Relaxed point defects in ZrP2O7 (Pa-3)

Each is one defect in a periodic cell, named by the atoms that it adds and removes. Nearby atoms may have rearranged, and its site needn't be the most stable one. Unless it was free, the lattice is the bulk crystal's, which may come from another functional.

Zr in place of one O atom (O55P16Zr9, charge +2), loosely relaxed in r2SCAN:
80
Lattice="8.4691 8.4691 0 8.4691 0 -8.4691 0 8.4691 -8.4691" pbc="T T T"
Zr 8.477 8.435 -16.885
Zr 12.665 12.694 -16.888
O 9.036 8.066 -14.913
O 12.173 12.241 -14.908
P 9.336 7.574 -13.508
P 11.91 11.885 -13.443
O 9.046 6.102 -13.333
O 12.154 10.403 -13.179
O 10.727 7.942 -13.051
O 10.346 12.304 -13.108
Zr 4.499 8.641 -12.603
O 8.294 8.303 -12.547
O 15.016 13.396 -12.255
O 6.211 9.595 -12.182
O 8.358 10.757 -11.979
P 13.73 14.12 -11.876
P 7.657 9.44 -11.681
Zr 11.283 13.661 -11.75
O 5.533 7.136 -11.556
O 9.02 13.454 -10.99
O 9.144 4.66 -10.811
O 3.519 9.075 -10.842
O 12.259 8.79 -10.667
O 13.123 13.404 -10.541
O 7.754 9.038 -10.236
O 10.826 13.45 -9.48
P 9.273 13.582 -9.474
P 9.362 5.146 -9.399
P 3.377 9.313 -9.339
P 11.836 9.378 -9.343
O 12.152 10.869 -9.286
O 9.05 6.615 -9.215
O 10.381 9.138 -9.006
O 3.687 10.739 -8.958
O 8.803 14.877 -8.909
O 10.711 4.774 -8.833
O 2.026 8.835 -8.85
O 4.513 8.413 -8.698
O 8.672 12.382 -8.701
O 8.276 4.432 -8.479
Zr 12.713 12.697 -8.514
Zr 8.541 8.435 -8.376
O 12.67 8.71 -8.175
O 6.217 12.118 -8.17
O 6.07 3.46 -8.127
O 8.096 1.963 -8.049
O 13.119 6.229 -7.913
O 15.001 7.909 -7.902
O 4.737 6.103 -7.838
O 6.683 7.689 -7.761
P 7.525 3.31 -7.719
O 7.922 10.299 -7.671
P 5.187 7.538 -7.567
P 7.585 11.771 -7.632
P 13.577 7.605 -7.489
O 3.442 3.716 -6.702
O 9.505 7.883 -6.481
O 7.843 12.382 -6.281
O 7.674 3.594 -6.229
O 4.714 8.024 -6.217
O 13.378 7.834 -5.988
P 3.193 3.247 -5.274
O 3.702 1.833 -5.054
P 9.426 7.367 -5.068
O 8.612 6.089 -4.97
O 1.76 3.398 -4.867
Zr 8.176 4.152 -4.368
O 10.823 7.059 -4.384
O 4.019 4.194 -4.344
Zr 8.421 12.672 -4.27
Zr 4.249 8.442 -4.216
O 8.783 8.494 -4.192
O 6.288 8.854 -3.864
O 6.345 4.611 -3.725
O 4.662 6.472 -3.689
O 7.912 10.741 -3.614
P 4.916 5.028 -3.369
P 7.652 9.271 -3.356
O 4.597 4.641 -1.956
O 7.901 8.853 -1.92

Zr in place of one O atom (O55P16Zr9, charge +4), relaxed in r2SCAN:
80
Lattice="8.4691 8.4691 0 8.4691 0 -8.4691 0 8.4691 -8.4691" pbc="T T T"
Zr 8.484 8.483 -16.852
O 8.976 8.123 -14.878
O 12.332 12.403 -14.879
P 9.431 7.531 -13.561
O 9.064 6.072 -13.415
P 12.257 12.01 -13.435
O 10.888 7.813 -13.3
O 12.399 10.551 -13.159
O 10.911 12.588 -12.765
Zr 12.724 8.483 -12.659
O 12.808 14.736 -12.489
O 8.665 8.274 -12.379
O 6.265 8.913 -12.263
O 14.997 13.35 -12.179
O 8.032 10.677 -12.136
P 13.518 13.367 -12.138
P 7.655 9.241 -11.712
Zr 10.894 14.218 -11.558
O 9.24 4.724 -10.865
O 11.865 8.952 -10.834
O 12.818 13.176 -10.755
O 8.947 13.312 -10.831
O 3.756 8.798 -10.747
O 7.745 9.05 -10.229
P 9.45 5.189 -9.441
P 11.726 9.426 -9.411
O 10.759 13.673 -9.393
O 9.15 6.656 -9.258
P 3.446 9.255 -9.306
O 12.141 10.889 -9.262
P 9.195 13.572 -9.307
O 3.66 10.735 -9.074
O 10.792 4.797 -8.875
O 2.073 8.757 -8.883
O 8.614 14.86 -8.851
O 10.341 9.227 -8.847
O 8.34 4.459 -8.571
O 12.729 8.599 -8.542
O 8.774 12.356 -8.468
Zr 4.261 12.681 -8.496
Zr 12.712 12.679 -8.504
Zr 8.518 8.41 -8.381
O 4.556 8.563 -8.423
O 6.261 12.09 -8.186
O 6.119 3.586 -8.083
O 8.099 2.02 -8.022
O 13.221 6.203 -7.993
O 4.666 6.128 -7.906
O 15.009 7.993 -7.902
O 6.723 7.549 -7.808
P 7.592 3.402 -7.73
P 13.566 7.63 -7.637
O 7.881 10.233 -7.599
P 5.24 7.491 -7.502
P 7.569 11.705 -7.54
O 3.505 3.675 -6.701
O 9.422 7.747 -6.472
O 7.843 3.762 -6.252
O 13.172 7.985 -6.194
O 7.734 12.284 -6.16
O 4.946 7.873 -6.07
P 3.263 3.336 -5.24
P 9.36 7.513 -5.008
O 3.887 1.995 -4.857
O 1.809 3.37 -4.886
O 9.086 6.042 -4.57
O 3.961 4.474 -4.417
O 8.292 8.446 -4.408
Zr 4.352 0.118 -4.288
Zr 8.131 4.098 -4.309
Zr 8.512 12.661 -4.259
O 10.704 7.685 -4.207
O 6.351 4.726 -3.887
O 4.747 6.599 -3.463
O 6.11 9.111 -3.517
O 7.984 10.771 -3.542
P 4.943 5.124 -3.378
P 7.575 9.344 -3.269
O 4.719 4.537 -2.021
O 8.059 8.814 -1.94

Zr in place of one O atom (O55P16Zr9, charge -2), loosely relaxed in r2SCAN:
80
Lattice="8.4691 8.4691 0 8.4691 0 -8.4691 0 8.4691 -8.4691" pbc="T T T"
O 9.173 7.852 -15.083
O 12.282 12.174 -15.12
O 11.809 9.82 -14.498
P 11.862 11.245 -13.892
P 9.354 7.533 -13.611
O 10.304 11.779 -13.631
O 8.712 6.211 -13.257
O 10.78 7.613 -13.149
O 8.552 8.672 -12.864
Zr 12.556 8.705 -12.792
Zr 8.623 12.67 -12.721
Zr 16.798 12.72 -12.654
Zr 4.277 8.532 -12.625
O 6.228 9.229 -12.222
O 14.876 13.213 -12.233
O 13.312 15.128 -12.084
P 13.364 13.565 -11.88
P 7.663 9.402 -11.786
O 8.126 10.837 -11.822
Zr 11.372 12.008 -11.683
O 8.929 4.698 -10.694
O 11.93 8.719 -10.711
O 3.732 8.892 -10.672
O 9.488 13.142 -10.709
O 7.95 8.79 -10.43
O 13.306 13.289 -10.288
O 11.956 10.965 -9.552
P 11.752 9.438 -9.418
P 9.303 5.101 -9.289
P 3.41 9.316 -9.255
P 9.493 13.678 -9.288
O 8.808 15.015 -9.164
O 9.087 6.576 -9.026
O 1.932 9.113 -8.974
O 3.911 10.71 -8.992
O 10.7 4.676 -8.916
O 10.405 9.177 -8.775
O 10.901 13.699 -8.744
Zr 8.482 0.023 -8.459
Zr 12.715 4.288 -8.507
Zr 4.272 4.284 -8.419
Zr 8.484 8.472 -8.436
O 12.866 8.948 -8.407
O 8.744 12.614 -8.405
O 8.297 4.38 -8.31
O 4.146 8.271 -8.325
O 6.579 7.803 -8.085
O 6.283 12.361 -8.145
O 6.078 3.35 -8.012
O 12.992 6.405 -8.042
O 15.021 7.895 -7.886
O 7.838 10.395 -7.902
O 8.109 1.935 -7.782
O 4.902 6.041 -7.603
P 13.542 7.74 -7.594
P 7.602 11.863 -7.611
P 7.502 3.291 -7.486
P 5.228 7.52 -7.456
O 3.486 3.576 -6.604
O 9.062 8.075 -6.472
O 7.817 12.202 -6.156
O 13.224 8.06 -6.148
O 7.59 3.686 -6.048
O 5.166 7.968 -6.037
P 3.342 3.449 -5.088
P 9.359 7.608 -5.057
O 9.183 6.115 -4.913
O 3.756 2.058 -4.639
O 1.945 3.818 -4.627
O 10.718 8.057 -4.573
O 4.388 4.481 -4.519
O 8.236 8.241 -4.14
O 6.038 9.318 -3.677
O 8.122 10.704 -3.675
O 6.666 4.973 -3.591
O 4.83 6.724 -3.537
P 5.202 5.283 -3.374
P 7.49 9.375 -3.315
O 4.713 4.698 -2.043
O 7.758 9.026 -1.86

Zr in place of one O atom (O55P16Zr9, charge -4), loosely relaxed in r2SCAN:
80
Lattice="8.4691 8.4691 0 8.4691 0 -8.4691 0 8.4691 -8.4691" pbc="T T T"
O 8.96 8.026 -15.013
O 11.963 12.32 -15.029
P 9.348 7.587 -13.616
O 12.473 10.33 -13.594
P 11.865 11.717 -13.639
O 8.981 6.144 -13.352
O 10.81 7.88 -13.331
O 10.473 11.672 -13.058
O 12.765 12.612 -12.674
O 8.502 8.447 -12.597
Zr 8.663 12.765 -12.638
Zr 8.425 4.279 -12.443
O 6.062 9.005 -12.365
O 7.805 10.813 -12.31
O 14.996 13.531 -12.102
O 13.011 15.002 -11.987
P 7.444 9.413 -11.906
P 13.538 13.619 -11.721
O 11.978 9.013 -10.907
O 3.405 9.141 -10.93
O 9.14 4.869 -10.657
O 8.925 12.902 -10.513
O 7.629 9.201 -10.421
O 13.298 13.168 -10.3
O 9.521 7.2 -9.936
P 11.882 9.46 -9.472
P 9.635 5.723 -9.44
P 3.35 9.406 -9.393
O 11.13 5.297 -9.228
O 12.664 10.718 -9.177
O 3.595 10.942 -9.2
P 9.365 13.544 -9.218
O 9.011 15.01 -9.093
O 1.863 9.194 -8.965
O 10.445 9.673 -9.04
O 10.835 13.269 -8.943
Zr 8.655 8.674 -8.668
O 12.465 8.28 -8.59
O 4.297 8.584 -8.634
O 7.304 4.443 -8.394
Zr 4.274 4.185 -8.328
O 6.908 7.494 -8.053
O 14.924 8.037 -8.101
O 8.573 12.845 -8.039
O 6.183 12.076 -7.921
O 7.893 1.997 -7.845
O 13.374 6.12 -7.825
O 8.041 10.428 -7.706
O 4.893 5.955 -7.629
P 13.557 7.604 -7.635
P 7.215 3.279 -7.409
P 7.566 11.823 -7.363
O 9.433 7.565 -7.238
O 5.737 3.104 -7.091
Zr 8.395 5.903 -7.06
P 6 6.814 -6.932
O 3.218 3.809 -6.552
O 8.04 3.873 -6.194
O 13.237 8.027 -6.227
O 5.277 7.837 -6.03
O 7.684 12.138 -5.896
P 3.21 3.317 -5.119
O 3.578 1.861 -5.025
P 9.708 6.348 -4.678
O 10.777 7.505 -4.735
O 1.881 3.608 -4.468
O 8.33 8.836 -4.479
O 4.331 4.112 -4.332
Zr 4.329 8.438 -4.309
Zr 12.493 8.434 -4.262
O 6.619 4.962 -3.912
O 4.633 6.471 -3.596
O 6.026 9.172 -3.527
P 5.21 5.078 -3.416
P 7.553 9.435 -3.383
O 7.752 10.977 -3.285
O 5.083 4.596 -1.987
O 7.896 8.908 -1.959
Zr 0.014 0.08 -0.083
Zr 4.258 4.252 -0.083

Zr in place of one O atom (O55P16Zr9, charge +3, atomic moments summing to 0.8 μB), relaxed in r2SCAN:
80
Lattice="8.4691 8.4691 0 8.4691 0 -8.4691 0 8.4691 -8.4691" pbc="T T T"
Zr 8.491 8.473 -16.858
O 8.974 8.131 -14.872
O 12.292 12.41 -14.875
P 9.427 7.528 -13.559
O 9.048 6.071 -13.422
P 12.148 12.018 -13.424
O 10.887 7.799 -13.3
O 12.379 10.554 -13.166
O 10.748 12.493 -12.833
Zr 12.73 8.491 -12.668
O 8.664 8.259 -12.371
O 12.911 14.803 -12.445
O 6.266 8.928 -12.273
O 14.948 13.251 -12.258
O 8.062 10.665 -12.145
P 13.468 13.374 -12.127
P 7.654 9.248 -11.722
Zr 10.879 14.24 -11.549
O 9.214 4.73 -10.859
O 3.74 8.846 -10.753
O 11.865 8.942 -10.841
O 8.893 13.254 -10.779
O 12.901 13.163 -10.696
O 7.735 9.05 -10.237
P 9.441 5.189 -9.438
P 11.726 9.42 -9.418
O 9.143 6.657 -9.257
P 3.442 9.278 -9.309
O 12.162 10.87 -9.257
P 9.201 13.557 -9.292
O 10.758 13.604 -9.347
O 3.66 10.755 -9.06
O 10.795 4.807 -8.892
O 2.071 8.783 -8.874
O 10.335 9.232 -8.866
O 8.641 14.856 -8.82
O 8.35 4.458 -8.552
O 12.712 8.566 -8.557
Zr 4.264 12.692 -8.485
Zr 12.708 12.685 -8.522
Zr 8.508 8.414 -8.391
O 4.553 8.572 -8.44
O 8.764 12.357 -8.42
O 6.252 12.09 -8.168
O 6.125 3.597 -8.055
O 8.096 2.015 -8.031
O 13.236 6.199 -7.98
O 4.648 6.14 -7.897
O 15.008 7.999 -7.921
O 6.712 7.548 -7.827
P 7.597 3.398 -7.706
P 13.57 7.632 -7.638
O 7.859 10.223 -7.606
P 5.231 7.499 -7.513
P 7.563 11.699 -7.532
O 3.512 3.676 -6.697
O 9.38 7.776 -6.501
O 7.877 3.742 -6.237
O 13.184 7.997 -6.205
O 4.946 7.904 -6.086
O 7.727 12.247 -6.142
P 3.278 3.331 -5.234
P 9.355 7.543 -5.032
O 3.862 1.97 -4.87
O 1.826 3.414 -4.864
O 9.037 6.096 -4.592
O 4.026 4.435 -4.408
O 8.304 8.499 -4.422
Zr 4.343 0.084 -4.282
Zr 8.257 4.103 -4.29
O 10.72 7.721 -4.3
Zr 8.487 12.66 -4.255
O 6.422 4.71 -3.877
O 4.794 6.591 -3.511
O 6.114 9.126 -3.518
O 7.998 10.78 -3.501
P 5.018 5.115 -3.388
P 7.582 9.35 -3.266
O 4.765 4.57 -2.011
O 8.054 8.797 -1.942

Zr in place of one O atom (O55P16Zr9, charge +1, atomic moments summing to 0.7 μB), loosely relaxed in r2SCAN:
80
Lattice="8.4691 8.4691 0 8.4691 0 -8.4691 0 8.4691 -8.4691" pbc="T T T"
Zr 12.681 12.681 -16.868
Zr 16.93 16.906 -16.904
O 9.001 8.05 -14.933
O 12.265 12.231 -14.886
P 9.297 7.587 -13.517
P 11.874 11.937 -13.411
O 9.014 6.115 -13.324
O 10.319 12.407 -13.287
O 10.696 7.952 -13.073
O 12.076 10.429 -13.144
Zr 12.674 8.463 -12.675
O 8.268 8.334 -12.577
Zr 4.432 8.431 -12.553
O 6.126 9.562 -12.211
O 15.048 13.339 -12.223
O 8.268 10.773 -12.033
P 13.827 14.174 -11.82
P 7.566 9.454 -11.725
Zr 11.359 13.777 -11.689
O 5.81 7.148 -11.518
O 9.079 13.451 -10.98
O 9.181 4.625 -10.802
O 3.503 8.995 -10.801
O 12.257 8.771 -10.643
O 13.184 13.493 -10.481
O 7.721 9.074 -10.27
P 9.297 13.584 -9.466
P 9.383 5.143 -9.4
O 10.845 13.476 -9.403
O 9.059 6.614 -9.258
P 3.37 9.289 -9.313
P 11.82 9.378 -9.33
O 12.161 10.861 -9.277
O 10.356 9.162 -9.027
O 3.701 10.717 -8.962
O 8.788 14.874 -8.911
O 10.727 4.786 -8.814
O 2.011 8.841 -8.813
O 4.485 8.378 -8.656
O 8.691 12.374 -8.703
O 8.301 4.449 -8.46
Zr 12.711 12.693 -8.486
Zr 8.506 8.438 -8.435
O 6.089 3.465 -8.176
O 6.239 12.14 -8.169
O 8.107 1.975 -8.067
O 12.612 8.693 -8.139
O 13.129 6.222 -7.941
O 14.971 7.944 -7.944
O 6.67 7.669 -7.773
P 7.53 3.319 -7.722
O 4.718 6.087 -7.738
O 7.909 10.295 -7.687
P 7.603 11.773 -7.637
P 5.183 7.525 -7.527
P 13.565 7.597 -7.496
O 3.534 3.603 -6.659
O 9.429 7.904 -6.568
O 7.878 12.37 -6.284
O 7.639 3.596 -6.235
O 4.742 8.06 -6.185
O 13.397 7.777 -5.992
P 3.245 3.144 -5.224
P 9.379 7.405 -5.144
O 3.644 1.706 -4.989
O 8.529 6.158 -5.004
O 1.81 3.411 -4.852
O 10.767 7.126 -4.492
Zr 8.242 4.191 -4.39
O 4.114 4.06 -4.295
O 8.724 8.56 -4.296
Zr 8.448 12.665 -4.265
O 6.243 8.888 -3.832
O 6.396 4.686 -3.706
O 4.593 6.441 -3.735
O 7.895 10.756 -3.6
P 4.945 5.02 -3.368
P 7.635 9.281 -3.379
O 7.935 8.823 -1.961
O 4.63 4.661 -1.94

Zr in place of one O atom (O55P16Zr9, charge -1, atomic moments summing to 0.6 μB), loosely relaxed in r2SCAN:
80
Lattice="8.4691 8.4691 0 8.4691 0 -8.4691 0 8.4691 -8.4691" pbc="T T T"
O 9.186 7.842 -15.103
O 12.176 12.233 -15.077
O 11.764 9.886 -14.403
P 11.83 11.319 -13.837
P 9.351 7.551 -13.622
O 10.299 11.848 -13.405
O 8.722 6.228 -13.257
O 10.772 7.645 -13.142
O 8.535 8.701 -12.899
Zr 12.555 8.689 -12.76
Zr 8.503 12.69 -12.738
Zr 16.854 12.728 -12.677
Zr 4.263 8.533 -12.624
O 6.207 9.219 -12.227
O 14.941 13.255 -12.243
O 13.344 15.149 -12.025
O 8.06 10.861 -11.857
P 13.457 13.601 -11.874
P 7.642 9.406 -11.805
Zr 11.564 12.019 -11.55
O 9.508 13.101 -10.807
O 8.95 4.699 -10.712
O 11.935 8.669 -10.685
O 3.724 8.924 -10.674
O 7.96 8.816 -10.448
O 13.344 13.251 -10.291
O 12.012 10.921 -9.539
P 11.766 9.395 -9.394
P 9.489 13.648 -9.373
P 9.308 5.109 -9.308
P 3.39 9.33 -9.255
O 8.848 15.006 -9.267
O 9.056 6.575 -9.036
O 1.911 9.124 -8.99
O 3.887 10.722 -8.96
O 10.708 4.705 -8.927
O 10.409 9.174 -8.76
O 10.898 13.612 -8.834
Zr 12.698 4.287 -8.486
O 8.68 12.612 -8.523
Zr 4.289 4.278 -8.398
Zr 8.474 8.475 -8.445
O 12.87 8.906 -8.377
O 8.312 4.356 -8.332
O 4.112 8.284 -8.317
O 6.555 7.836 -8.08
O 6.247 12.337 -8.091
O 6.087 3.346 -7.991
O 13.003 6.372 -8.02
O 15.036 7.854 -7.882
O 7.844 10.397 -7.908
O 8.115 1.915 -7.771
O 4.887 6.056 -7.624
P 13.559 7.704 -7.572
P 7.603 11.865 -7.628
P 7.52 3.276 -7.512
P 5.204 7.539 -7.458
O 3.496 3.583 -6.605
O 9.05 8.055 -6.48
O 7.893 12.235 -6.195
O 7.635 3.69 -6.065
O 13.249 8.019 -6.123
O 5.119 7.973 -6.036
P 3.353 3.438 -5.094
P 9.338 7.6 -5.063
O 9.111 6.107 -4.904
O 3.753 2.043 -4.657
O 1.967 3.82 -4.623
O 10.713 8.004 -4.581
O 4.403 4.461 -4.514
O 8.239 8.262 -4.142
O 6.033 9.328 -3.694
O 8.112 10.723 -3.68
O 6.657 4.965 -3.62
O 4.831 6.713 -3.532
P 5.178 5.272 -3.365
P 7.486 9.391 -3.32
O 4.738 4.682 -2.032
O 7.738 9.039 -1.863
Zr 8.479 8.466 -0.011

Zr in place of one O atom (O55P16Zr9, charge -3, atomic moments summing to 0.6 μB), loosely relaxed in r2SCAN:
80
Lattice="8.4691 8.4691 0 8.4691 0 -8.4691 0 8.4691 -8.4691" pbc="T T T"
O 11.998 12.335 -15.059
O 8.953 7.987 -14.983
P 9.309 7.569 -13.569
P 11.869 11.813 -13.641
O 12.3 10.359 -13.532
O 8.945 6.128 -13.289
O 10.772 7.865 -13.289
O 10.509 12.041 -13.039
O 12.917 12.607 -12.752
O 8.46 8.466 -12.599
Zr 8.598 12.921 -12.595
Zr 8.486 4.216 -12.463
O 6.047 9.098 -12.376
O 7.839 10.877 -12.348
O 15.082 13.404 -11.982
O 13.147 14.989 -12.025
P 7.436 9.494 -11.927
P 13.605 13.588 -11.716
O 12.103 8.995 -10.906
O 3.411 9.113 -10.912
O 9.167 4.784 -10.651
O 8.921 12.961 -10.497
O 7.624 9.283 -10.44
O 13.255 13.147 -10.319
O 9.456 7.151 -9.965
P 11.927 9.438 -9.474
P 9.618 5.685 -9.441
P 3.332 9.413 -9.382
O 11.126 5.319 -9.224
O 12.695 10.696 -9.155
O 3.578 10.949 -9.221
P 9.377 13.562 -9.185
O 10.467 9.64 -9.121
O 1.828 9.219 -8.983
O 9.029 15.027 -9.027
O 10.843 13.265 -8.93
Zr 8.665 8.693 -8.721
O 12.462 8.263 -8.562
O 4.253 8.596 -8.589
Zr 8.485 0.08 -8.469
O 7.272 4.45 -8.397
Zr 4.292 4.169 -8.333
O 6.89 7.494 -8.087
O 14.92 8.083 -8.037
O 6.192 12.05 -7.95
O 8.581 12.837 -8.03
O 13.426 6.109 -7.853
O 7.919 2.023 -7.81
O 4.857 5.972 -7.662
O 8.064 10.417 -7.687
P 13.558 7.59 -7.613
P 7.223 3.305 -7.382
P 7.567 11.814 -7.369
O 9.402 7.593 -7.251
Zr 8.34 5.953 -7.08
O 5.754 3.114 -7.043
P 5.952 6.836 -6.967
O 3.232 3.758 -6.582
O 8.066 3.956 -6.201
O 13.193 7.961 -6.199
O 5.217 7.868 -6.082
O 7.669 12.142 -5.9
P 3.251 3.29 -5.145
O 3.572 1.827 -5.018
O 10.705 7.53 -4.61
O 1.935 3.633 -4.489
P 9.302 6.828 -4.464
O 4.388 4.083 -4.383
O 8.388 8.311 -4.378
Zr 4.264 8.443 -4.359
Zr 12.515 8.413 -4.239
O 6.591 5.066 -3.908
O 4.546 6.472 -3.65
O 6.125 9.09 -3.71
O 8.051 10.676 -3.544
P 5.164 5.104 -3.443
P 7.604 9.228 -3.38
O 5.047 4.613 -2.022
O 7.855 8.777 -1.951
Zr 4.265 4.257 -0.105

Zr in place of one O atom (O55P16Zr9, charge -5, atomic moments summing to 0.7 μB), loosely relaxed in r2SCAN:
80
Lattice="8.4691 8.4691 0 8.4691 0 -8.4691 0 8.4691 -8.4691" pbc="T T T"
O 8.958 7.981 -15.025
O 11.963 12.315 -15.034
P 9.349 7.551 -13.627
O 12.471 10.354 -13.567
P 11.876 11.745 -13.633
O 9.025 6.101 -13.358
O 10.799 7.889 -13.329
O 10.488 11.716 -13.049
O 12.801 12.657 -12.724
Zr 8.654 12.765 -12.65
O 8.466 8.357 -12.604
O 7.84 10.761 -12.526
Zr 8.432 4.249 -12.446
O 6.067 9.014 -12.339
O 15.024 13.509 -12.078
P 7.469 9.422 -11.964
O 13.098 15.039 -12.022
P 13.558 13.643 -11.729
O 11.985 9.008 -10.896
O 3.43 9.194 -10.913
O 9.105 4.757 -10.614
O 7.703 9.324 -10.478
O 8.987 12.89 -10.52
O 13.233 13.205 -10.335
O 9.345 7.095 -9.908
P 11.893 9.474 -9.463
P 9.504 5.633 -9.363
P 3.359 9.426 -9.38
O 12.72 10.699 -9.163
O 3.595 10.958 -9.168
P 9.466 13.524 -9.225
O 11.031 5.277 -9.141
O 10.453 9.708 -9.081
O 9.087 14.999 -9.11
O 1.869 9.204 -8.96
O 10.916 13.244 -8.931
Zr 8.657 8.696 -8.675
O 6.732 4.098 -8.612
O 12.452 8.282 -8.58
O 4.301 8.597 -8.622
Zr 12.686 4.285 -8.533
Zr 4.522 4.15 -8.3
O 14.921 7.999 -8.14
O 6.193 12.141 -7.957
O 8.613 12.859 -8.046
O 7.867 1.929 -7.859
O 6.942 7.578 -7.938
O 13.334 6.132 -7.796
O 8.023 10.46 -7.723
O 4.944 5.985 -7.551
P 13.552 7.615 -7.632
P 7.111 3.182 -7.432
P 7.571 11.862 -7.389
O 9.573 7.69 -7.316
O 5.725 2.941 -6.827
Zr 8.466 6.097 -6.778
P 6.017 6.87 -6.847
O 3.286 3.839 -6.572
O 8.038 3.961 -6.431
O 13.269 8.06 -6.226
O 5.24 7.92 -6.018
O 7.664 12.167 -5.914
P 3.222 3.326 -5.157
O 3.568 1.868 -5.04
P 9.713 6.395 -4.696
O 10.823 7.542 -4.584
O 8.257 8.808 -4.551
O 1.873 3.607 -4.532
O 4.299 4.107 -4.291
Zr 4.311 8.457 -4.298
Zr 12.513 8.468 -4.251
O 6.605 4.894 -3.862
O 4.657 6.478 -3.642
O 6.009 9.169 -3.488
P 5.189 5.076 -3.409
P 7.543 9.402 -3.411
O 7.769 10.937 -3.317
O 5.016 4.659 -1.967
O 7.937 8.859 -2.005
Zr 8.497 8.509 -0.109

Zr in place of one P atom (O56P15Zr9, charge -1), relaxed in r2SCAN:
80
Lattice="8.4691 8.4691 0 8.4691 0 -8.4691 0 8.4691 -8.4691" pbc="T T T"
Zr 8.506 8.511 -16.897
O 11.713 12.567 -15.379
O 8.871 8.163 -14.874
O 12.624 10.057 -13.617
Zr 11.757 11.764 -13.644
P 9.332 7.68 -13.509
O 8.958 6.233 -13.26
O 10.8 7.917 -13.286
O 10.047 11.758 -12.785
Zr 16.906 12.719 -12.704
Zr 12.699 16.9 -12.69
O 12.884 12.955 -12.578
O 8.613 8.609 -12.434
O 6.156 9.073 -12.392
O 15.194 13.611 -12.106
O 7.691 10.903 -11.847
O 13.326 15.214 -11.758
P 7.458 9.426 -11.719
P 13.762 13.773 -11.653
O 9.052 4.54 -10.768
O 12.08 8.903 -10.788
O 3.642 8.953 -10.727
O 8.852 13.403 -10.712
O 7.524 8.992 -10.271
O 13.583 13.254 -10.245
P 9.415 5.22 -9.472
O 8.977 6.666 -9.409
P 11.742 9.398 -9.408
P 3.415 9.344 -9.281
P 9.298 13.589 -9.286
O 10.894 5.098 -9.246
O 12.261 10.805 -9.197
O 10.264 9.282 -9.097
O 3.639 10.816 -9.077
O 10.775 13.319 -9.083
O 2.061 8.883 -8.772
O 8.869 14.945 -8.753
Zr 8.443 8.448 -8.496
Zr 12.715 12.698 -8.504
O 4.511 8.646 -8.359
O 8.559 12.471 -8.44
O 8.61 4.506 -8.306
O 12.45 8.495 -8.321
O 8.154 2.065 -8.062
O 13.389 6.219 -8.067
O 14.934 8.18 -8.083
O 6.228 3.683 -7.988
O 6.114 12.026 -7.993
O 4.536 6.181 -7.931
O 6.663 7.538 -7.949
P 7.672 3.429 -7.602
P 13.592 7.643 -7.622
O 7.861 10.263 -7.642
P 5.206 7.475 -7.543
P 7.511 11.733 -7.521
O 9.299 7.862 -6.681
O 3.531 3.66 -6.642
O 7.892 3.647 -6.13
O 5.05 7.697 -6.068
O 13.362 7.835 -6.138
O 7.724 12.261 -6.118
P 3.238 3.225 -5.227
P 9.422 7.518 -5.211
O 3.598 1.777 -4.993
O 8.896 6.144 -4.9
O 1.813 3.519 -4.828
O 10.838 7.673 -4.699
O 8.563 8.615 -4.469
O 4.155 4.049 -4.288
Zr 8.355 4.248 -4.166
Zr 4.308 8.349 -4.229
O 6.407 5.002 -4.039
O 6.255 8.805 -3.578
O 7.825 10.786 -3.6
O 4.396 6.382 -3.512
P 5.037 5.029 -3.428
P 7.661 9.299 -3.356
O 5.02 4.469 -2.037
O 8.181 8.865 -1.997
Zr 4.235 4.302 -0.108

P in place of one O atom (O55P17Zr8, charge +1), loosely relaxed in r2SCAN:
80
Lattice="8.4691 8.4691 0 8.4691 0 -8.4691 0 8.4691 -8.4691" pbc="T T T"
O 9.054 7.873 -15.013
O 12.327 12.305 -14.757
O 10.025 11.543 -13.684
P 9.303 7.627 -13.542
P 11.506 11.651 -13.511
P 12.168 13.618 -13.46
O 8.992 6.202 -13.142
O 10.698 8.029 -13.107
O 12.229 10.446 -13.017
O 8.285 8.569 -12.786
Zr 12.683 8.408 -12.634
O 15.104 13.351 -12.297
O 6.058 9.374 -12.122
O 8.01 10.871 -11.87
P 13.723 13.763 -11.858
O 5.018 6.8 -11.739
P 7.517 9.446 -11.729
O 9.293 13.253 -10.981
O 3.505 9.205 -10.769
O 9.055 4.553 -10.692
O 12.214 8.737 -10.638
O 13.257 13.064 -10.597
O 7.775 8.882 -10.353
P 9.401 13.601 -9.506
P 9.381 5.067 -9.305
P 11.801 9.32 -9.304
P 3.325 9.394 -9.28
O 12.186 10.774 -9.167
O 8.872 14.983 -9.192
O 8.94 6.496 -9.082
O 10.849 4.87 -8.953
O 10.336 9.096 -9.023
O 10.816 13.405 -9.012
O 1.936 9.034 -8.818
O 3.714 10.799 -8.84
O 8.501 12.549 -8.748
O 4.361 8.427 -8.607
Zr 12.71 12.697 -8.589
Zr 8.439 16.897 -8.46
Zr 8.466 8.434 -8.432
O 6.187 3.6 -8.234
O 8.626 4.182 -8.238
O 12.572 8.551 -8.157
O 14.962 7.828 -8.012
O 6.201 12.144 -7.97
O 4.747 6.115 -7.854
O 7.932 1.854 -7.767
O 13.129 6.15 -7.76
O 6.598 7.792 -7.805
O 7.955 10.356 -7.789
P 7.509 3.291 -7.57
P 7.652 11.826 -7.63
P 5.13 7.545 -7.548
P 13.584 7.572 -7.454
O 3.633 3.761 -6.653
O 9.235 8.035 -6.532
O 8.042 12.36 -6.267
O 4.711 8.001 -6.162
O 7.492 3.693 -6.106
O 13.467 7.877 -5.977
P 3.405 3.323 -5.234
O 3.656 1.847 -5.05
O 9.102 6.019 -5.058
P 9.427 7.506 -5.131
O 2.059 3.739 -4.688
O 10.8 7.818 -4.572
O 4.52 4.015 -4.345
Zr 8.39 4.214 -4.315
Zr 0.098 4.216 -4.247
O 8.38 8.203 -4.188
Zr 4.236 0.101 -4.14
O 8.07 10.681 -3.813
O 6.635 5.047 -3.681
O 4.557 6.433 -3.7
O 6.138 9.056 -3.742
P 5.152 5.084 -3.4
P 7.59 9.309 -3.378
O 4.867 4.649 -1.972
O 7.871 9.033 -1.915
Zr 4.31 4.266 -0.072
